Relaxed crystal structures

ZrSi29N40 (Pm), relaxed in r2SCAN:
{"group": "Pm", "cell": {"a": 7.626, "b": 14.654, "c": 7.626, "beta": 119.68}, "sites": [["Zr", "1a", 0, 0, 0], ["Si", "1a", 0.375, 0, 0.4599], ["Si", "1a", 0.425, 0, 0.0822], ["Si", "1b", 0.1743, 0.5, 0.6679], ["Si", "1b", 0.755, 0.5, 0.6142], ["Si", "1b", 0.811, 0.5, 0.2525], ["Si", "2c", 0.1754, 0.3007, 0.6681], ["Si", "2c", 0.1775, 0.1012, 0.671], ["Si", "2c", 0.3493, 0.4004, 0.4363], ["Si", "2c", 0.35, 0.2007, 0.436], ["Si", "2c", 0.4053, 0.4004, 0.073], ["Si", "2c", 0.4075, 0.2013, 0.0735], ["Si", "2c", 0.7553, 0.3022, 0.6124], ["Si", "2c", 0.7591, 0.1062, 0.6063], ["Si", "2c", 0.8125, 0.3012, 0.2515], ["Si", "2c", 0.8163, 0.1019, 0.2492], ["Si", "2c", 0.9863, 0.4027, 0.0208], ["Si", "2c", 0.9882, 0.2087, 0.0176], ["N", "1a", 0.2419, 0, 0.8205], ["N", "1a", 0.2959, 0, 0.2099], ["N", "1a", 0.6383, 0, 0.5745], ["N", "1a", 0.8756, 0, 0.1806], ["N", "1b", 0.2804, 0.5, 0.5119], ["N", "1b", 0.5491, 0.5, 0.1421], ["N", "1b", 0.909, 0.5, 0.8753], ["N", "1b", 0.9139, 0.5, 0.5126], ["N", "2c", 0.2474, 0.2008, 0.1755], ["N", "2c", 0.2467, 0.4005, 0.176], ["N", "2c", 0.2513, 0.4004, 0.8117], ["N", "2c", 0.2534, 0.2014, 0.8126], ["N", "2c", 0.2817, 0.3003, 0.5122], ["N", "2c", 0.2942, 0.0997, 0.5239], ["N", "2c", 0.5504, 0.3012, 0.1415], ["N", "2c", 0.5556, 0.1026, 0.1376], ["N", "2c", 0.6084, 0.2032, 0.5323], ["N", "2c", 0.6103, 0.4011, 0.543], ["N", "2c", 0.8816, 0.4011, 0.1779], ["N", "2c", 0.885, 0.2027, 0.1762], ["N", "2c", 0.9082, 0.3064, 0.8738], ["N", "2c", 0.9111, 0.1203, 0.8568], ["N", "2c", 0.9151, 0.3009, 0.5118], ["N", "2c", 0.9195, 0.1021, 0.5079]]}

PbSi29N40 (Pm), relaxed in r2SCAN:
{"group": "Pm", "cell": {"a": 7.638, "b": 14.643, "c": 7.657, "beta": 119.85}, "sites": [["Pb", "1a", 0, 0, 0], ["Si", "1a", 0.3742, 0, 0.4505], ["Si", "1a", 0.4291, 0, 0.072], ["Si", "1b", 0.175, 0.5, 0.66], ["Si", "1b", 0.7554, 0.5, 0.6058], ["Si", "1b", 0.811, 0.5, 0.2449], ["Si", "2c", 0.1765, 0.3006, 0.6603], ["Si", "2c", 0.1804, 0.1011, 0.6632], ["Si", "2c", 0.3493, 0.4004, 0.428], ["Si", "2c", 0.3496, 0.2007, 0.4266], ["Si", "2c", 0.4049, 0.4005, 0.0653], ["Si", "2c", 0.4073, 0.2014, 0.0657], ["Si", "2c", 0.7554, 0.3022, 0.6041], ["Si", "2c", 0.7575, 0.1055, 0.5973], ["Si", "2c", 0.8127, 0.3015, 0.2448], ["Si", "2c", 0.8174, 0.1028, 0.2466], ["Si", "2c", 0.9854, 0.4025, 0.0127], ["Si", "2c", 0.9866, 0.2088, 0.0115], ["N", "1a", 0.2528, 0, 0.8105], ["N", "1a", 0.3039, 0, 0.2032], ["N", "1a", 0.635, 0, 0.5594], ["N", "1a", 0.8755, 0, 0.1861], ["N", "1b", 0.2805, 0.5, 0.5039], ["N", "1b", 0.549, 0.5, 0.135], ["N", "1b", 0.9084, 0.5, 0.867], ["N", "1b", 0.9143, 0.5, 0.5047], ["N", "2c", 0.2461, 0.2006, 0.1661], ["N", "2c", 0.2462, 0.4005, 0.1679], ["N", "2c", 0.252, 0.4004, 0.804], ["N", "2c", 0.255, 0.2013, 0.8049], ["N", "2c", 0.282, 0.3003, 0.504], ["N", "2c", 0.2925, 0.0999, 0.5127], ["N", "2c", 0.5504, 0.3013, 0.1346], ["N", "2c", 0.557, 0.1036, 0.1313], ["N", "2c", 0.6084, 0.2032, 0.5229], ["N", "2c", 0.6104, 0.4011, 0.5345], ["N", "2c", 0.8814, 0.4012, 0.1699], ["N", "2c", 0.8872, 0.2029, 0.1722], ["N", "2c", 0.9016, 0.121, 0.8482], ["N", "2c", 0.9067, 0.3059, 0.8658], ["N", "2c", 0.9158, 0.3014, 0.5046], ["N", "2c", 0.9212, 0.1028, 0.5046]]}

HfSi29N40 (Pm), relaxed in r2SCAN:
{"group": "Pm", "cell": {"a": 7.624, "b": 14.648, "c": 7.625, "beta": 119.69}, "sites": [["Hf", "1a", 0, 0, 0], ["Si", "1a", 0.0796, 0, 0.4243], ["Si", "1a", 0.4566, 0, 0.3742], ["Si", "1b", 0.2502, 0.5, 0.8116], ["Si", "1b", 0.612, 0.5, 0.7555], ["Si", "1b", 0.6658, 0.5, 0.1748], ["Si", "2c", 0.0153, 0.2082, 0.9886], ["Si", "2c", 0.0185, 0.4025, 0.9868], ["Si", "2c", 0.0714, 0.2012, 0.4079], ["Si", "2c", 0.0709, 0.4004, 0.4058], ["Si", "2c", 0.2471, 0.1019, 0.8164], ["Si", "2c", 0.2493, 0.3012, 0.813], ["Si", "2c", 0.434, 0.2007, 0.3506], ["Si", "2c", 0.4342, 0.4004, 0.3498], ["Si", "2c", 0.6048, 0.1058, 0.7596], ["Si", "2c", 0.6103, 0.3021, 0.7558], ["Si", "2c", 0.666, 0.3007, 0.1758], ["Si", "2c", 0.6687, 0.1011, 0.1777], ["N", "1a", 0.1779, 0, 0.8763], ["N", "1a", 0.2058, 0, 0.2935], ["N", "1a", 0.5701, 0, 0.6371], ["N", "1a", 0.8179, 0, 0.2424], ["N", "1b", 0.1399, 0.5, 0.5497], ["N", "1b", 0.5098, 0.5, 0.281], ["N", "1b", 0.5103, 0.5, 0.9144], ["N", "1b", 0.8731, 0.5, 0.9096], ["N", "2c", 0.1357, 0.1025, 0.5557], ["N", "2c", 0.1394, 0.3011, 0.5509], ["N", "2c", 0.1735, 0.2009, 0.2479], ["N", "2c", 0.174, 0.2026, 0.8853], ["N", "2c", 0.1739, 0.4005, 0.2472], ["N", "2c", 0.1756, 0.4011, 0.882], ["N", "2c", 0.5058, 0.102, 0.9196], ["N", "2c", 0.5101, 0.3003, 0.2822], ["N", "2c", 0.5095, 0.3009, 0.9156], ["N", "2c", 0.5213, 0.0997, 0.2941], ["N", "2c", 0.531, 0.203, 0.6092], ["N", "2c", 0.5409, 0.401, 0.6109], ["N", "2c", 0.8104, 0.2013, 0.2537], ["N", "2c", 0.8096, 0.4004, 0.2517], ["N", "2c", 0.8559, 0.1191, 0.9119], ["N", "2c", 0.8716, 0.306, 0.9089]]}

GeSi29N40 (Pm), relaxed in r2SCAN:
{"group": "Pm", "cell": {"a": 7.617, "b": 14.557, "c": 7.621, "beta": 119.97}, "sites": [["Ge", "1a", 0, 0, 0], ["Si", "1a", 0.059, 0, 0.4257], ["Si", "1a", 0.6363, 0, 0.0578], ["Si", "1b", 0.4114, 0.5, 0.2329], ["Si", "1b", 0.4655, 0.5, 0.6506], ["Si", "1b", 0.8293, 0.5, 0.5955], ["Si", "2c", 0.0046, 0.2024, 0.0017], ["Si", "2c", 0.0053, 0.4007, 0.0018], ["Si", "2c", 0.0592, 0.2002, 0.4195], ["Si", "2c", 0.0595, 0.4001, 0.4196], ["Si", "2c", 0.4107, 0.101, 0.2336], ["Si", "2c", 0.411, 0.3004, 0.2329], ["Si", "2c", 0.4653, 0.1003, 0.6516], ["Si", "2c", 0.4653, 0.3002, 0.6507], ["Si", "2c", 0.6409, 0.2004, 0.0567], ["Si", "2c", 0.6412, 0.4001, 0.0565], ["Si", "2c", 0.8264, 0.1014, 0.5932], ["Si", "2c", 0.8288, 0.3006, 0.595], ["N", "1a", 0.2744, 0, 0.1628], ["N", "1a", 0.5356, 0, 0.7963], ["N", "1a", 0.8956, 0, 0.1684], ["N", "1a", 0.9044, 0, 0.5324], ["N", "1b", 0.2038, 0.5, 0.4954], ["N", "1b", 0.5658, 0.5, 0.1253], ["N", "1b", 0.5689, 0.5, 0.4933], ["N", "1b", 0.9367, 0.5, 0.8572], ["N", "2c", 0.2031, 0.1, 0.498], ["N", "2c", 0.2035, 0.3001, 0.4956], ["N", "2c", 0.2661, 0.2008, 0.1579], ["N", "2c", 0.2669, 0.4003, 0.1572], ["N", "2c", 0.5332, 0.2004, 0.7951], ["N", "2c", 0.5337, 0.4001, 0.7948], ["N", "2c", 0.563, 0.101, 0.1245], ["N", "2c", 0.5654, 0.3003, 0.1253], ["N", "2c", 0.5671, 0.1008, 0.4932], ["N", "2c", 0.5685, 0.3004, 0.4933], ["N", "2c", 0.9017, 0.2003, 0.159], ["N", "2c", 0.9022, 0.2008, 0.5237], ["N", "2c", 0.9019, 0.4002, 0.1591], ["N", "2c", 0.9045, 0.4003, 0.5263], ["N", "2c", 0.9325, 0.1057, 0.8522], ["N", "2c", 0.9368, 0.3015, 0.8569]]}

SnSi29N40 (Pm), relaxed in r2SCAN:
{"group": "Pm", "cell": {"a": 7.633, "b": 14.619, "c": 7.643, "beta": 119.87}, "sites": [["Sn", "1a", 0, 0, 0], ["Si", "1a", 0.3726, 0, 0.4433], ["Si", "1a", 0.426, 0, 0.0681], ["Si", "1b", 0.1773, 0.5, 0.6565], ["Si", "1b", 0.7579, 0.5, 0.6021], ["Si", "1b", 0.8135, 0.5, 0.2405], ["Si", "2c", 0.1784, 0.3005, 0.6568], ["Si", "2c", 0.1812, 0.1008, 0.6594], ["Si", "2c", 0.3519, 0.4003, 0.4249], ["Si", "2c", 0.3525, 0.2006, 0.4244], ["Si", "2c", 0.4075, 0.4004, 0.062], ["Si", "2c", 0.4092, 0.2011, 0.0626], ["Si", "2c", 0.758, 0.3018, 0.6006], ["Si", "2c", 0.7605, 0.1045, 0.5961], ["Si", "2c", 0.8148, 0.3012, 0.2404], ["Si", "2c", 0.818, 0.1022, 0.2416], ["Si", "2c", 0.9883, 0.402, 0.0088], ["Si", "2c", 0.9893, 0.207, 0.0074], ["N", "1a", 0.2522, 0, 0.8064], ["N", "1a", 0.2935, 0, 0.1926], ["N", "1a", 0.6334, 0, 0.5522], ["N", "1a", 0.8775, 0, 0.1764], ["N", "1b", 0.2832, 0.5, 0.5008], ["N", "1b", 0.5516, 0.5, 0.1313], ["N", "1b", 0.9115, 0.5, 0.8634], ["N", "1b", 0.9166, 0.5, 0.5006], ["N", "2c", 0.2491, 0.2007, 0.1639], ["N", "2c", 0.2489, 0.4004, 0.1646], ["N", "2c", 0.2539, 0.4003, 0.8006], ["N", "2c", 0.2563, 0.201, 0.8015], ["N", "2c", 0.2845, 0.3003, 0.5011], ["N", "2c", 0.2933, 0.0998, 0.5087], ["N", "2c", 0.5527, 0.301, 0.1311], ["N", "2c", 0.5575, 0.1028, 0.1288], ["N", "2c", 0.6119, 0.2025, 0.523], ["N", "2c", 0.6131, 0.4009, 0.5314], ["N", "2c", 0.8834, 0.4009, 0.1654], ["N", "2c", 0.8875, 0.2022, 0.1666], ["N", "2c", 0.9093, 0.1162, 0.8493], ["N", "2c", 0.9103, 0.3047, 0.8624], ["N", "2c", 0.9178, 0.301, 0.5005], ["N", "2c", 0.922, 0.1022, 0.5]]}

TiSi29N40 (Pm), relaxed in r2SCAN:
{"group": "Pm", "cell": {"a": 7.615, "b": 14.6, "c": 7.618, "beta": 119.81}, "sites": [["Ti", "1a", 0, 0, 0], ["Si", "1a", 0.3708, 0, 0.4403], ["Si", "1a", 0.4226, 0, 0.0682], ["Si", "1b", 0.183, 0.5, 0.6598], ["Si", "1b", 0.764, 0.5, 0.6055], ["Si", "1b", 0.8198, 0.5, 0.2431], ["Si", "2c", 0.1835, 0.3004, 0.6598], ["Si", "2c", 0.1846, 0.1006, 0.6609], ["Si", "2c", 0.3582, 0.4003, 0.4286], ["Si", "2c", 0.3586, 0.2006, 0.4283], ["Si", "2c", 0.4138, 0.4003, 0.0652], ["Si", "2c", 0.4147, 0.2008, 0.0652], ["Si", "2c", 0.7643, 0.3012, 0.6047], ["Si", "2c", 0.766, 0.1031, 0.6007], ["Si", "2c", 0.8205, 0.3008, 0.2424], ["Si", "2c", 0.8218, 0.1014, 0.2409], ["Si", "2c", 0.9951, 0.4015, 0.0117], ["Si", "2c", 0.9966, 0.2049, 0.0105], ["N", "1a", 0.2546, 0, 0.8067], ["N", "1a", 0.2802, 0, 0.185], ["N", "1a", 0.633, 0, 0.5503], ["N", "1a", 0.8855, 0, 0.1696], ["N", "1b", 0.2895, 0.5, 0.5043], ["N", "1b", 0.5579, 0.5, 0.134], ["N", "1b", 0.9184, 0.5, 0.8668], ["N", "1b", 0.9225, 0.5, 0.5033], ["N", "2c", 0.2564, 0.2011, 0.1681], ["N", "2c", 0.2556, 0.4004, 0.1682], ["N", "2c", 0.2594, 0.4002, 0.8037], ["N", "2c", 0.2602, 0.2007, 0.8039], ["N", "2c", 0.2902, 0.3002, 0.5044], ["N", "2c", 0.2965, 0.1, 0.5099], ["N", "2c", 0.5584, 0.3007, 0.1335], ["N", "2c", 0.5605, 0.1013, 0.1314], ["N", "2c", 0.6188, 0.2017, 0.53], ["N", "2c", 0.6196, 0.4006, 0.5355], ["N", "2c", 0.8894, 0.4007, 0.168], ["N", "2c", 0.8909, 0.2016, 0.1668], ["N", "2c", 0.9183, 0.3035, 0.8662], ["N", "2c", 0.9203, 0.1115, 0.8568], ["N", "2c", 0.9231, 0.3006, 0.5028], ["N", "2c", 0.9253, 0.1012, 0.5004]]}
